Relaxed structures from a DFT study of N on P's site next to interstitial H in GaP (F-43m)

They can include metastable forms and reference structures, such as a clean host or a free molecule. Learned potentials proposed many of the starting structures, and made any amorphous part.

A periodic cell (Ga128HNP127, charge +1), relaxed in r2SCAN:
257
Lattice="-10.9039 10.9039 10.9039 10.9039 -10.9039 10.9039 10.9039 10.9039 -10.9039" pbc="T T T"
P 9.539 12.264 -9.537
Ga 8.208 10.885 -8.158
P 9.56 9.528 -6.802
P 6.823 12.226 -6.805
Ga 8.173 13.63 -5.455
Ga 8.181 8.174 -5.447
Ga 5.47 10.885 -5.421
P 17.717 4.084 -4.079
P 9.542 6.813 -4.087
P 6.827 9.528 -4.068
P 4.091 12.264 -4.09
P 9.537 12.267 -4.091
P 6.81 14.986 -4.094
Ga 13.605 5.504 -2.778
Ga 5.446 2.723 -2.724
Ga 8.161 5.46 -2.734
Ga 5.445 8.174 -2.718
Ga 10.895 8.194 -2.734
Ga 2.727 10.905 -2.724
Ga 8.18 10.909 -2.718
Ga 5.449 13.628 -2.724
Ga 2.727 16.354 -2.727
P 1.363 1.361 -1.363
P 4.087 4.09 -1.364
P 9.522 4.094 -1.368
P 15.011 4.133 -1.407
P 6.809 6.814 -1.357
P 12.26 6.833 -1.368
P 4.085 9.541 -1.359
P 9.54 9.546 -1.357
P 1.362 12.265 -1.361
P 6.814 12.269 -1.359
P 4.089 14.993 -1.361
P 17.653 1.359 -1.283
Ga 13.271 3.083 -0.357
Ga 0.001 0.001 0.002
Ga 10.893 -0.006 0.031
Ga 2.725 2.726 0
Ga 8.161 2.727 0
Ga -0.002 5.45 0.003
Ga 5.446 5.451 0.004
Ga 10.851 5.504 -0.023
Ga 2.722 8.176 0.002
Ga 8.164 8.191 -0.003
Ga -0.001 10.9 0.001
Ga 5.448 10.907 0.001
Ga 2.724 13.63 0
Ga 16.3 0.055 0.208
H 14.639 1.715 1.011
P 1.365 -1.363 1.361
P 17.727 -1.372 1.404
P 12.345 -1.298 1.368
P 4.089 1.364 1.362
P 9.526 1.363 1.363
P 17.653 4.01 1.368
P 1.363 4.089 1.365
P 6.81 4.089 1.368
P 12.221 4.133 1.382
P 4.086 6.814 1.366
P 9.521 6.834 1.376
P 1.353 9.53 1.366
P 6.809 9.546 1.367
P -1.363 12.265 1.361
P 4.087 12.268 1.365
P 1.361 14.994 1.362
N 15.231 1.124 1.603
Ga 10.946 -2.687 2.724
Ga 2.725 0.003 2.723
Ga 8.168 -0.006 2.732
Ga 13.836 0.055 2.672
Ga 16.3 2.518 2.672
Ga 0.001 2.724 2.725
Ga 5.447 2.727 2.734
Ga 10.893 2.696 2.732
Ga 8.173 5.447 2.734
Ga 2.725 5.451 2.731
Ga 13.659 5.462 2.732
Ga -0.014 8.16 2.727
Ga 5.451 8.174 2.727
Ga 10.908 8.182 2.734
Ga -2.724 10.903 2.727
Ga 2.724 10.896 2.723
Ga 8.18 10.903 2.727
Ga 0 13.627 2.721
Ga 5.458 13.631 2.723
Ga 2.728 16.355 2.721
Ga 0.006 19.078 2.721
P 12.345 1.359 4.025
P 14.996 4.009 4.025
P 6.821 -4.087 4.09
P 12.273 -4.083 4.086
P 4.092 -1.358 4.084
P 9.552 -1.357 4.083
P 15.032 -1.372 4.099
P 1.365 1.366 4.089
P 6.814 1.364 4.093
P -1.37 4.082 4.086
P 4.091 4.098 4.1
P 9.55 4.084 4.088
P 1.361 6.813 4.094
P 6.815 6.817 4.097
P 12.271 6.805 4.088
P -1.366 9.533 4.09
P 4.087 9.537 4.089
P 9.538 9.54 4.097
P 1.361 12.262 4.086
P 6.818 12.268 4.089
P -1.363 14.988 4.084
P 4.092 14.993 4.086
P -4.077 17.698 4.102
P 1.367 17.718 4.084
Ga 2.721 -2.713 5.44
Ga 13.629 -2.722 5.449
Ga 10.946 0.002 5.413
Ga 16.353 5.409 5.413
Ga 0.004 10.897 5.448
Ga 5.457 10.898 5.444
Ga -2.74 13.633 5.44
Ga 2.724 13.63 5.437
Ga -0.009 16.364 5.437
Ga 10.905 -5.449 5.451
Ga 8.187 -2.724 5.451
Ga 0.006 0.005 5.456
Ga 5.451 0 5.456
Ga 2.726 2.729 5.454
Ga 8.181 2.723 5.454
Ga 13.629 2.725 5.452
Ga -0.004 5.449 5.451
Ga 10.907 5.448 5.458
Ga 5.451 5.465 5.47
Ga -2.729 8.168 5.451
Ga 2.727 8.176 5.457
Ga 8.175 8.18 5.462
Ga 13.631 8.173 5.454
Ga -5.453 10.903 5.456
Ga 10.889 10.904 5.47
P 12.263 -6.815 6.816
P 4.1 -4.07 6.796
P 9.541 -4.09 6.816
P 14.991 -4.086 6.813
P 1.367 -1.358 6.816
P 6.821 -1.364 6.814
P 12.273 -1.359 6.81
P 4.09 1.365 6.816
P 9.568 1.359 6.791
P 1.362 4.091 6.816
P 6.818 4.09 6.817
P 12.27 4.085 6.815
P -1.363 6.814 6.816
P 4.092 6.84 6.844
P 9.541 6.814 6.817
P 14.996 6.786 6.791
P -4.089 9.533 6.814
P 1.367 9.542 6.825
P 6.807 9.547 6.828
P 12.265 9.537 6.817
P -6.818 12.265 6.816
P -1.383 12.254 6.796
P 4.088 12.267 6.802
P 9.515 12.263 6.844
P -4.095 14.988 6.816
P 1.356 14.998 6.798
Ga -0.053 13.653 8.126
Ga 10.902 -8.181 8.181
Ga 8.182 -5.456 8.182
Ga 13.626 -5.451 8.177
Ga 5.458 -2.722 8.184
Ga 10.905 -2.725 8.175
Ga 2.728 0.005 8.18
Ga 8.195 0 8.165
Ga -0.002 2.729 8.177
Ga 5.455 2.726 8.179
Ga 10.905 2.723 8.177
Ga -2.728 5.449 8.175
Ga 2.727 5.453 8.181
Ga 8.175 5.455 8.181
Ga -5.453 8.16 8.165
Ga 0.003 8.173 8.182
Ga 5.449 8.217 8.222
Ga 10.899 8.179 8.181
Ga -8.179 10.9 8.179
Ga -2.731 10.897 8.184
Ga 2.755 10.898 8.168
Ga 8.138 10.906 8.222
Ga 5.456 13.6 8.168
P 9.54 -6.819 9.546
P 6.813 -4.099 9.547
P 12.263 -4.089 9.541
P 4.092 -1.359 9.541
P 9.542 -1.367 9.54
P 1.361 1.364 9.54
P 6.825 1.36 9.532
P -1.364 4.091 9.541
P 4.089 4.088 9.541
P 9.54 4.089 9.539
P -4.086 6.813 9.54
P 1.366 6.815 9.546
P 6.81 6.82 9.548
P 12.266 6.815 9.539
P -6.813 9.53 9.532
P -1.354 9.542 9.547
P 9.534 9.545 9.548
P 1.317 12.248 9.497
P -4.094 12.262 9.541
P 4.092 9.606 9.621
Ga 8.176 -8.178 10.905
Ga 5.456 -5.442 10.934
Ga 2.724 -2.711 10.904
Ga 8.179 -2.731 10.907
Ga 0 0.005 10.908
Ga 5.458 0.004 10.903
Ga -2.725 2.729 10.906
Ga 2.724 2.726 10.904
Ga 8.179 2.724 10.902
Ga 5.449 5.45 10.906
Ga -5.449 5.451 10.905
Ga 0.001 5.453 10.907
Ga 10.902 5.453 10.902
Ga -8.177 8.176 10.902
Ga -2.723 8.176 10.907
Ga 2.725 8.178 10.905
Ga 8.173 8.182 10.904
Ga -5.457 10.896 10.903
P 4.088 -4.076 12.267
P 9.515 -4.118 12.271
P 1.361 -1.359 12.272
P 6.818 -1.363 12.267
P -1.363 1.365 12.27
P 4.086 1.361 12.266
P -4.079 4.098 12.27
P 1.362 4.088 12.269
P 6.814 4.086 12.265
P -6.814 6.814 12.265
P -1.336 6.84 12.271
P 4.091 6.816 12.271
P 9.537 6.818 12.267
P -4.09 9.537 12.267
Ga 8.138 -5.495 13.628
Ga 5.457 -2.717 13.636
Ga 2.724 0.004 13.638
Ga 0 2.726 13.635
Ga 5.448 2.725 13.627
Ga 2.727 5.45 13.629
Ga 8.18 5.445 13.625
Ga -2.709 5.465 13.631
Ga 5.47 8.147 13.65
Ga -5.453 8.174 13.631
P 6.807 -4.101 14.987
P 4.087 -1.363 14.997
P 1.353 1.36 15.004
P 6.809 1.359 14.988
P -1.362 4.09 14.998
P 4.085 4.086 14.993
Ga -2.725 2.723 16.361
Ga 2.722 2.724 16.358
Ga -5.446 5.447 16.352
Ga 5.445 5.445 16.36

A periodic cell (Ga128HNP127, net moment 1 μB), relaxed in r2SCAN:
257
Lattice="-10.9039 10.9039 10.9039 10.9039 -10.9039 10.9039 10.9039 10.9039 -10.9039" pbc="T T T"
P 9.546 9.456 -6.888
P 6.82 12.255 -6.82
Ga 8.18 8.175 -5.461
Ga 5.454 10.901 -5.452
Ga 10.894 10.855 -5.5
Ga 8.175 13.622 -5.455
Ga 10.928 5.428 -5.418
Ga 5.435 16.357 -5.433
P 12.283 4.073 -4.063
P 4.118 6.812 -4.117
P 9.545 6.811 -4.091
P 6.819 9.536 -4.094
P 12.262 9.535 -4.096
P 9.544 12.237 -4.117
P 4.089 12.267 -4.088
P 6.813 14.989 -4.088
P 4.06 17.716 -4.059
Ga 5.453 2.729 -2.731
Ga 10.899 2.719 -2.715
Ga 16.353 2.737 -2.729
Ga 2.745 5.453 -2.743
Ga 8.18 5.453 -2.726
Ga 13.636 5.456 -2.715
Ga 5.454 8.177 -2.731
Ga 10.902 8.176 -2.726
Ga 2.722 10.909 -2.724
Ga 8.179 10.901 -2.731
Ga 5.446 13.633 -2.724
Ga 2.677 16.365 -2.676
P 6.811 1.362 -1.363
P 12.262 1.362 -1.356
P 17.711 1.376 -1.37
P 4.089 4.085 -1.364
P 9.537 4.089 -1.359
P 14.993 4.093 -1.356
P 1.373 6.812 -1.373
P 6.814 6.814 -1.363
P 12.266 6.818 -1.359
P 4.089 9.541 -1.366
P 9.542 9.541 -1.363
P 1.358 12.274 -1.357
P 6.815 12.266 -1.366
P 4.081 14.997 -1.357
P 1.289 17.713 -1.278
Ga 5.446 -0.003 0.002
Ga 10.902 -0.002 0.006
Ga 16.314 0.041 -0.014
Ga 2.722 2.718 -0.002
Ga 8.174 2.724 0.003
Ga 13.613 2.743 0.003
Ga 5.451 5.448 0
Ga 0.005 5.452 -0.004
Ga 10.897 5.459 0.002
Ga 2.728 8.176 -0.003
Ga 8.177 8.179 0
Ga -0.002 10.904 0.002
Ga 5.454 10.901 -0.002
Ga 2.73 13.626 0.002
Ga 2.716 19.079 0.003
Ga -0.043 16.398 0.229
P 17.668 -1.313 1.341
P 6.814 -1.363 1.364
P 12.267 -1.363 1.368
P 4.06 1.333 1.366
P 9.539 1.363 1.367
P 14.967 1.389 1.369
P 20.441 1.36 1.36
P 1.363 4.085 1.361
P 6.804 4.078 1.367
P 12.255 4.1 1.368
P 4.089 6.812 1.362
P 9.537 6.819 1.367
P 1.362 9.537 1.36
P 6.815 9.54 1.364
P -1.359 12.269 1.368
P 4.092 12.263 1.363
P 1.389 14.966 1.408
P 4.087 17.714 1.368
P 1.289 20.36 1.369
N -1.057 17.412 1.67
Ga 10.904 -2.722 2.732
Ga 2.677 -0.049 2.717
Ga 8.177 0 2.731
Ga 13.63 0 2.731
Ga 19.084 -0.017 2.711
Ga -0.004 2.722 2.723
Ga 5.435 2.707 2.725
Ga 10.902 2.726 2.73
Ga 16.355 2.725 2.731
Ga 2.725 5.448 2.725
Ga 8.174 5.446 2.727
Ga -2.73 5.452 2.732
Ga 13.629 5.453 2.73
Ga -0.007 8.176 2.72
Ga 5.454 8.173 2.725
Ga 10.909 8.182 2.727
Ga -2.724 10.904 2.725
Ga 2.732 10.893 2.722
Ga 8.183 10.902 2.725
Ga 5.462 13.623 2.722
Ga -2.497 16.398 2.684
Ga -0.043 18.853 2.684
Ga 0.024 13.596 2.751
Ga 2.76 16.332 2.751
P -4.005 17.713 4.016
P 6.818 -4.085 4.089
P 12.27 -4.087 4.09
P 4.081 -1.369 4.085
P 9.544 -1.353 4.1
P 15.005 -1.369 4.084
P 1.353 1.348 4.08
P 6.813 1.362 4.093
P 12.266 1.366 4.097
P -1.365 4.085 4.09
P 4.085 4.081 4.089
P 9.539 4.088 4.093
P 14.989 4.089 4.097
P -4.099 6.812 4.1
P 1.351 6.81 4.078
P 6.814 6.811 4.09
P 12.267 6.817 4.093
P -1.367 9.537 4.089
P 4.089 9.534 4.085
P 9.545 9.541 4.09
P 1.379 12.241 4.106
P -4.084 12.274 4.085
P 6.821 12.266 4.085
P -1.319 14.966 4.116
P 4.114 14.976 4.106
P 1.389 17.674 4.116
Ga 13.637 -2.724 5.449
Ga 5.446 -0.002 5.449
Ga 2.72 2.714 5.447
Ga 2.709 8.175 5.435
Ga -5.451 10.909 5.449
Ga 5.449 10.907 5.441
Ga -5.403 16.365 5.403
Ga 10.907 -5.451 5.452
Ga 5.462 -5.448 5.459
Ga 2.73 -2.728 5.456
Ga 8.18 -2.723 5.455
Ga 10.902 0.017 5.471
Ga 8.175 2.729 5.46
Ga 13.624 2.731 5.464
Ga -0.002 5.448 5.452
Ga 5.451 5.447 5.453
Ga 10.9 5.456 5.456
Ga -2.73 8.176 5.455
Ga 8.176 8.179 5.451
Ga -0.005 10.893 5.459
Ga -2.724 13.626 5.456
Ga 2.733 13.622 5.46
P 6.821 -6.811 6.816
P 4.092 -4.089 6.819
P 9.544 -4.088 6.816
P 6.815 -1.359 6.816
P 12.27 -1.362 6.816
P 4.089 1.362 6.816
P 9.544 1.391 6.845
P 1.362 4.081 6.812
P 6.82 4.095 6.827
P 12.257 4.098 6.83
P -1.365 6.812 6.816
P 4.063 6.81 6.79
P 9.537 6.818 6.818
P -4.093 9.541 6.816
P 1.358 9.534 6.816
P 6.807 9.548 6.802
P 12.261 9.535 6.827
P -6.815 12.267 6.816
P -1.363 12.263 6.819
P 4.093 12.263 6.819
P -4.084 14.997 6.808
Ga 5.41 8.192 8.137
Ga 8.164 10.945 8.137
Ga 10.909 -8.179 8.178
Ga 8.183 -5.451 8.18
Ga 5.454 -2.723 8.181
Ga 10.908 -2.725 8.178
Ga 2.722 -0.002 8.173
Ga 8.179 0.005 8.181
Ga -0.002 2.707 8.161
Ga 5.454 2.727 8.181
Ga 10.894 2.775 8.227
Ga -2.727 5.447 8.178
Ga 2.726 5.447 8.178
Ga 8.18 5.467 8.195
Ga -5.458 8.176 8.181
Ga -0.002 8.173 8.18
Ga 10.888 8.176 8.195
Ga -8.179 10.901 8.181
Ga -2.729 10.901 8.181
Ga 2.715 10.907 8.175
P 9.545 -6.816 9.541
P 6.815 -4.089 9.542
P 4.089 -1.359 9.541
P 9.542 -1.363 9.541
P 1.367 1.362 9.54
P 6.819 1.368 9.546
P -1.36 4.078 9.531
P 4.101 4.095 9.547
P -4.09 6.814 9.541
P 1.363 6.811 9.541
P 6.764 6.837 9.491
P -6.821 9.536 9.546
P -1.363 9.54 9.542
P 4.075 9.548 9.534
P 9.519 9.591 9.491
P -9.547 12.255 9.547
P 9.546 4.162 9.626
Ga 8.03 8.325 10.757
Ga 8.176 -8.177 10.903
Ga 5.454 -5.451 10.91
Ga 2.728 -2.723 10.906
Ga 8.177 -2.726 10.903
Ga 0.004 0 10.904
Ga 5.454 0.005 10.906
Ga -2.724 2.724 10.901
Ga 2.734 2.729 10.902
Ga 8.18 2.735 10.907
Ga 0 5.446 10.9
Ga -5.453 5.453 10.906
Ga 5.469 5.467 10.906
Ga -2.727 8.179 10.903
Ga 2.724 8.179 10.903
Ga 10.888 10.887 10.906
H 9.243 7.113 11.97
P 6.814 -6.816 12.271
P 4.089 -4.088 12.27
P 9.537 -4.092 12.263
P 1.373 -1.353 12.27
P 6.814 -1.363 12.268
P -1.36 1.363 12.266
P 4.118 1.391 12.27
P -4.086 4.089 12.264
P 1.366 4.088 12.265
P 6.899 4.162 12.273
P -1.36 6.819 12.263
P 4.091 6.818 12.264
Ga 5.451 -2.725 13.635
Ga 2.745 0.017 13.629
Ga 0.004 2.726 13.629
Ga 5.501 2.775 13.621
Ga -2.725 5.459 13.623
Ga 2.729 5.455 13.627
Ga -5.453 8.176 13.629
Ga 5.469 8.176 13.615
P 4.089 -1.362 14.997
P 1.371 1.366 14.993
P -1.359 4.1 14.982
P 4.103 4.098 14.984
Ga -2.724 2.743 16.339
Ga 2.722 -2.724 16.364
Ga 0.005 0 16.357
Ga 2.738 2.731 16.351
P -1.358 1.389 17.693
P 1.371 4.089 17.716

A periodic cell (Ga128HNP127, charge -1), relaxed in r2SCAN:
257
Lattice="-10.9039 10.9039 10.9039 10.9039 -10.9039 10.9039 10.9039 10.9039 -10.9039" pbc="T T T"
P 12.262 9.541 -9.541
Ga 10.897 8.176 -8.176
Ga 8.176 10.907 -8.175
P 12.264 6.818 -6.812
P 9.538 9.541 -6.813
P 6.814 12.272 -6.812
Ga 10.9 5.449 -5.451
Ga 5.449 16.355 -5.45
Ga 8.175 8.175 -5.448
Ga 5.456 10.904 -5.447
P 12.269 4.119 -4.059
P 9.54 6.807 -4.092
P 6.82 9.542 -4.08
P 4.09 12.273 -4.089
Ga 10.9 2.727 -2.729
Ga 16.347 2.739 -2.718
Ga 8.17 5.448 -2.73
Ga 13.616 5.509 -2.669
Ga 5.45 8.172 -2.73
Ga 10.9 8.172 -2.727
Ga 2.732 10.906 -2.725
Ga 8.206 10.895 -2.711
Ga 5.462 13.623 -2.719
P 12.264 1.366 -1.36
P 17.715 1.369 -1.362
P 4.085 4.081 -1.369
P 9.54 4.086 -1.371
P 14.984 4.103 -1.353
P 6.805 6.808 -1.369
P 4.095 9.542 -1.361
P 9.572 9.528 -1.367
P 6.829 12.262 -1.358
P 4.09 14.994 -1.368
P 12.267 6.895 -1.283
Ga 10.897 0.001 -0.002
Ga 16.356 0.002 0.001
Ga 21.801 0.002 -0.001
Ga 2.724 2.722 -0.002
Ga 8.175 2.73 -0.003
Ga 13.626 2.732 0.009
Ga 5.45 5.448 -0.006
Ga 0.002 5.454 0.001
Ga 10.9 5.451 -0.006
Ga 2.732 8.174 -0.004
Ga 8.206 8.158 -0.02
Ga 0.005 10.909 -0.005
Ga 5.474 10.894 0.01
Ga 2.732 13.629 -0.002
Ga 0.002 16.357 -0.002
Ga 10.944 10.587 0.317
P 6.816 -1.363 1.363
P 12.262 -1.363 1.363
P 17.72 -1.363 1.363
P 4.09 1.364 1.364
P 9.538 1.365 1.364
P 14.994 1.364 1.364
P 1.366 4.089 1.364
P 6.82 4.097 1.364
P 12.272 4.098 1.366
P -1.361 6.816 1.364
P 4.095 6.817 1.365
P 9.572 6.81 1.35
P 1.367 9.541 1.363
P 6.853 9.541 1.363
H 9.983 9.541 1.363
P -1.361 12.266 1.362
P 4.095 12.265 1.362
P 1.366 14.993 1.362
P 6.82 14.985 1.362
Ga 10.944 8.495 2.409
Ga 5.452 -2.725 2.728
Ga 10.897 -2.727 2.728
Ga 2.725 0 2.727
Ga 8.176 0.003 2.729
Ga 13.629 0.001 2.727
Ga 0.002 2.725 2.729
Ga 5.456 2.731 2.726
Ga 10.907 2.735 2.721
Ga 16.35 2.736 2.73
Ga -2.725 5.452 2.729
Ga 2.732 5.453 2.728
Ga 8.206 5.466 2.717
Ga 13.609 5.492 2.744
Ga 0.005 8.173 2.731
Ga 5.474 8.188 2.716
Ga 2.732 10.908 2.73
Ga 8.206 10.924 2.747
Ga 0.002 13.628 2.725
Ga 5.45 13.634 2.733
Ga 2.724 16.36 2.729
P 12.218 6.933 3.971
P 6.811 -4.088 4.095
P 4.09 -1.362 4.09
P 9.534 -1.363 4.097
P 14.994 -1.362 4.09
P 1.363 1.362 4.093
P 6.814 1.365 4.095
P 12.267 1.366 4.088
P -1.361 4.087 4.092
P 4.09 4.088 4.095
P 9.548 4.097 4.087
P 14.983 4.103 4.084
P -4.085 6.812 4.092
P 1.363 6.804 4.101
P 6.829 6.82 4.084
P -1.361 9.54 4.088
P 4.095 9.54 4.088
P 9.572 9.554 4.094
P 1.368 12.276 4.098
P 6.805 12.274 4.096
P -1.365 14.987 4.087
P 4.085 15.001 4.095
Ga 13.627 -2.728 5.448
Ga 8.185 2.735 5.449
Ga 5.462 5.459 5.445
Ga 10.923 5.525 5.379
Ga 8.206 8.187 5.438
Ga 13.609 8.16 5.412
Ga -2.733 13.622 5.444
Ga 10.9 -5.453 5.455
Ga 5.444 -5.444 5.465
Ga 2.722 -2.717 5.459
Ga 8.166 -2.723 5.466
Ga 0.003 -0.005 5.461
Ga 5.446 0.004 5.462
Ga 10.906 0.002 5.451
Ga -2.719 2.723 5.461
Ga 2.726 2.724 5.464
Ga 13.63 2.737 5.45
Ga 0.005 5.431 5.474
Ga -2.725 8.175 5.452
Ga 2.732 8.176 5.451
Ga 0.002 10.903 5.45
Ga 5.45 10.91 5.456
Ga 8.17 13.634 5.456
Ga 2.723 13.65 5.472
P 6.811 -6.808 6.822
P 4.08 -4.079 6.829
P 9.539 -4.086 6.821
P 14.989 -4.095 6.807
P 1.368 -1.36 6.824
P 6.797 -1.363 6.836
P 12.27 -1.362 6.815
P -1.356 1.361 6.823
P 4.079 1.358 6.829
P 9.543 1.366 6.813
P -4.088 4.088 6.816
P 6.816 4.09 6.814
P 12.258 4.125 6.779
P -1.361 6.812 6.817
P 4.09 6.809 6.816
P 9.548 6.817 6.808
P 14.983 6.82 6.802
P -4.107 9.541 6.794
P 1.366 9.54 6.815
P 6.82 9.54 6.807
P -1.365 12.264 6.809
P 4.085 12.273 6.823
P -4.093 14.986 6.808
P 1.354 4.053 6.851
Ga 10.9 -8.175 8.177
Ga 13.627 -5.472 8.158
Ga 8.171 -5.444 8.186
Ga 5.418 -2.715 8.215
Ga 10.906 -2.725 8.18
Ga 2.705 0.018 8.218
Ga 8.179 0.003 8.178
Ga 5.449 2.727 8.177
Ga 10.909 2.748 8.157
Ga -2.719 5.443 8.181
Ga 2.726 5.441 8.18
Ga 8.185 5.455 8.17
Ga 13.63 5.454 8.167
Ga -5.458 8.174 8.168
Ga 0.002 8.176 8.179
Ga 5.456 8.178 8.173
Ga 10.907 8.183 8.169
Ga -2.738 10.901 8.165
Ga 2.724 10.907 8.183
Ga 8.175 10.907 8.174
Ga -5.46 13.622 8.166
Ga 0.02 2.653 8.251
P 9.539 -6.809 9.544
P 6.807 -4.08 9.55
P 12.272 -4.098 9.532
P 9.543 -1.362 9.542
P 6.819 1.366 9.538
P 12.267 1.374 9.53
P -1.356 4.081 9.543
P 4.079 4.076 9.547
P 9.543 4.091 9.538
P -4.09 6.813 9.536
P 1.363 6.812 9.542
P 6.814 6.81 9.539
P 12.267 6.816 9.538
P -6.814 9.54 9.54
P -1.369 9.541 9.534
P 4.09 9.541 9.54
P 9.538 9.541 9.539
P -4.093 12.266 9.535
P 4.048 -1.355 9.588
P 1.314 1.245 9.659
Ga 8.166 -8.165 10.907
Ga 5.418 -5.415 10.915
Ga 8.177 -2.721 10.909
Ga 5.449 0.007 10.897
Ga -2.698 2.712 10.913
Ga 2.705 2.686 10.886
Ga 8.179 2.726 10.901
Ga -5.448 5.447 10.904
Ga 0.003 5.443 10.909
Ga 5.446 5.442 10.901
Ga -8.179 8.178 10.903
Ga -2.728 8.175 10.901
Ga 2.725 8.177 10.904
Ga 8.176 8.175 10.902
Ga -5.452 10.903 10.902
Ga 2.611 -2.536 11.094
P 9.534 -9.533 12.267
P 6.797 -6.794 12.267
P 4.048 -4.042 12.275
N 1.522 -1.363 12.267
P 6.81 -1.363 12.267
P 4.048 1.316 12.26
P -1.332 1.368 12.28
P 1.368 4.08 12.265
P 6.797 4.068 12.267
P -6.814 6.814 12.267
P -1.366 6.813 12.267
P 4.09 6.814 12.266
P 9.534 6.808 12.267
Ga 2.611 -0.19 13.44
Ga 5.449 -2.733 13.637
Ga 8.177 -0.005 13.625
Ga -0.004 2.728 13.637
Ga 5.418 2.689 13.62
Ga -2.729 5.448 13.633
Ga 2.722 5.446 13.621
Ga 8.166 5.439 13.627
Ga 5.452 8.176 13.629
P 4.048 -1.37 14.946
P 1.363 1.283 14.913
P 6.807 1.355 14.985
P -1.364 4.092 15.001
P 4.08 4.075 14.983
P 1.36 6.812 14.991
P 6.811 6.809 14.992
Ga 5.418 -0.01 16.319
Ga 2.712 2.669 16.299
Ga 5.444 5.439 16.348
Ga -0.004 0.007 16.358
P 1.368 -1.365 17.71
P -1.364 1.371 17.722
P 4.08 1.353 17.705
P 1.365 4.059 17.689
Ga 2.722 -0.009 19.076
P 1.36 1.361 20.442
